Relaxed point defects in AuO (C2/m)

Each is one defect in a periodic cell, named by the atoms that it adds and removes. Nearby atoms may have rearranged, and its site needn't be the most stable one. Unless it was free, the lattice is the bulk crystal's, which may come from another functional.

One interstitial Cl atom (Au30ClO30, charge +1), loosely relaxed in HSE06:
61
Lattice="-7.4804 0 5.8141 -1.9895 7.6505 -6.2675 -1.9895 -7.6505 -6.2675" pbc="T T T"
O -4.974 0.031 -10.668
Au -7.69 -0.007 -9.604
Au -4.629 -1.512 -9.444
Au -4.63 1.561 -9.431
O -7.308 -1.519 -8.345
O -4.315 -3.034 -8.189
O -4.332 0.02 -8.198
O -4.249 3.096 -8.21
Au -8.276 -1.507 -6.581
Au -8.239 1.557 -6.565
Au -5.246 -3.074 -6.398
Au -5.165 0.002 -6.384
Au -5.135 3.078 -6.408
Au -2.302 -4.649 -6.279
Au -2.545 -1.397 -6.305
Au -2.251 1.565 -6.225
O -9.278 -1.474 -4.846
O -9.067 1.666 -4.762
O -6.163 -3.077 -4.602
O -6.104 -0.002 -4.603
O -5.903 3.057 -4.577
O -5.851 6.11 -4.583
O -8.135 4.587 -4.542
O -3.018 -4.574 -4.389
O -3.046 -1.49 -4.373
O -2.994 1.554 -4.375
O -2.913 4.603 -4.429
Au -9.102 -3.02 -3.566
Au -9.114 0.07 -3.577
Au -5.801 -4.613 -3.372
Au -5.804 -1.543 -3.363
Au -5.704 1.508 -3.352
Au -8.69 3.09 -3.409
Au -5.599 4.584 -3.323
Au -2.583 -3.036 -3.19
Au -2.578 0.029 -3.164
Au -2.598 3.084 -3.165
O -8.908 -4.538 -2.281
O -9.246 -1.447 -2.349
O -5.355 -3.085 -2.179
O -8.955 1.524 -2.236
O -5.427 -6.109 -2.115
O -5.41 -0.026 -2.135
O -5.329 3.024 -2.096
O -8.421 4.605 -2.116
O -2.166 -1.512 -1.966
O -2.259 1.553 -1.92
Au -9.421 4.615 -0.378
Au -6.136 0.064 -0.266
Au -6.238 3.056 -0.306
Au -5.675 -3.149 -0.211
Cl -7.902 -2.43 -0.229
Au -3.002 -1.504 -0.131
Au -3.193 1.526 -0.125
Au -0.138 0.035 0.053
O -7.153 3.062 1.468
O -6.963 -0.022 1.557
O -4.119 1.494 1.673
Au -6.944 1.557 2.764
Au -6.64 -1.504 2.861
O -6.76 0.065 4.071

One interstitial Cl atom (Au30ClO30, atomic moments summing to 0.9 μB), loosely relaxed in HSE06:
61
Lattice="-7.4804 0 5.8141 -1.9895 7.6505 -6.2675 -1.9895 -7.6505 -6.2675" pbc="T T T"
O -4.993 0.031 -10.668
Au -7.69 -0.004 -9.605
Au -4.634 -1.507 -9.445
Au -4.618 1.565 -9.441
O -7.309 -1.515 -8.346
O -4.31 -3.033 -8.195
O -4.366 0.026 -8.196
O -4.182 3.093 -8.233
Au -8.287 -1.495 -6.589
Au -8.221 1.59 -6.567
Au -5.24 -3.067 -6.404
Au -5.248 0.016 -6.389
Au -5.04 3.075 -6.411
Au -2.282 -4.634 -6.285
Au -2.629 -1.378 -6.318
Au -2.221 1.546 -6.22
O -9.301 -1.472 -4.864
O -9.044 1.685 -4.759
O -6.178 -3.076 -4.62
O -6.163 0.012 -4.591
O -5.855 3.055 -4.58
O -5.847 6.109 -4.579
O -8.132 4.588 -4.516
O -3.006 -4.566 -4.395
O -2.99 1.55 -4.374
O -2.909 4.604 -4.429
O -3.1 -1.479 -4.341
Au -9.107 -3.017 -3.583
Au -9.108 0.068 -3.591
Au -5.794 -4.609 -3.393
Au -5.822 -1.544 -3.376
Au -8.664 3.088 -3.388
Au -5.711 1.509 -3.345
Au -5.586 4.581 -3.322
Au -2.579 -3.029 -3.19
Au -2.595 3.083 -3.166
Au -2.594 0.029 -3.149
O -9.257 -1.446 -2.37
O -8.899 -4.535 -2.297
O -5.337 -3.084 -2.212
O -8.92 1.503 -2.23
O -5.422 -6.097 -2.127
O -5.443 -0.037 -2.131
O -5.305 3.023 -2.094
O -8.389 4.602 -2.092
O -2.16 -1.51 -1.959
O -2.249 1.563 -1.916
Au -9.41 4.608 -0.371
Au -6.178 0.018 -0.265
Au -6.225 3.041 -0.309
Au -5.626 -3.143 -0.21
Cl -7.972 -2.469 -0.157
Au -3.007 -1.512 -0.131
Au -3.192 1.526 -0.127
Au -0.151 0.047 0.056
O -7.155 3.05 1.457
O -6.978 -0.041 1.571
O -4.128 1.485 1.663
Au -6.944 1.552 2.76
Au -6.631 -1.513 2.883
O -6.758 0.073 4.082

One interstitial Cl atom (Au30ClO30, charge -1), relaxed in HSE06:
61
Lattice="-7.4804 0 5.8141 -1.9895 7.6505 -6.2675 -1.9895 -7.6505 -6.2675" pbc="T T T"
O -5.025 0.066 -10.715
Au -4.73 -1.494 -9.488
Au -4.592 1.577 -9.465
O -4.456 -3.019 -8.23
O -4.498 0.03 -8.225
O -4.112 3.053 -8.21
Au -8.392 -1.517 -6.622
Au -8.113 1.547 -6.591
Au -5.285 -3.05 -6.4
Au -5.315 0.014 -6.387
Au -5.014 3.047 -6.404
Au -2.07 -4.534 -6.259
Au -2.749 -1.409 -6.326
Au -2.092 -7.579 -6.218
Au -2.093 1.475 -6.234
Au -2.003 4.567 -6.212
O -9.436 -1.514 -4.916
O -8.921 1.606 -4.777
O -6.067 -6.153 -4.625
O -6.137 -3.063 -4.578
O -5.921 3.046 -4.6
O -6.008 6.11 -4.605
O -6.143 -0.009 -4.548
O -2.992 4.594 -4.462
O -2.835 -4.517 -4.408
O -2.881 1.525 -4.397
O -2.944 -1.476 -4.293
Au -9.161 -3.04 -3.614
Au -9.156 0.004 -3.624
Au -5.694 -4.61 -3.4
Au -8.693 3.022 -3.393
Au -5.672 4.584 -3.355
Au -5.721 7.642 -3.367
Au -5.722 -1.548 -3.339
Au -5.685 1.512 -3.347
Au -2.606 3.089 -3.195
Au -2.468 -3.02 -3.138
Au -2.507 0.047 -3.114
O -9.658 -1.493 -2.489
O -8.769 -4.494 -2.288
O -5.321 -6.129 -2.16
O -5.181 -3.11 -2.213
O -8.766 1.388 -2.237
O -5.301 -0.006 -2.127
O -5.292 3.055 -2.132
O -8.465 4.556 -2.117
O -5.409 6.124 -2.102
O -2.115 -1.487 -1.888
O -2.175 1.62 -1.914
Cl -7.761 -2.013 -0.617
Au -6.144 3.024 -0.316
Au -5.627 -3.231 -0.203
Au -6.053 0.068 -0.243
Au -3.081 -1.508 -0.123
Au -3.125 1.554 -0.136
O -7.018 3.009 1.468
O -6.905 -0.008 1.596
O -6.537 -3.113 1.66
Au -6.841 1.549 2.807
Au -6.687 -1.539 2.879
O -6.627 0.057 4.115
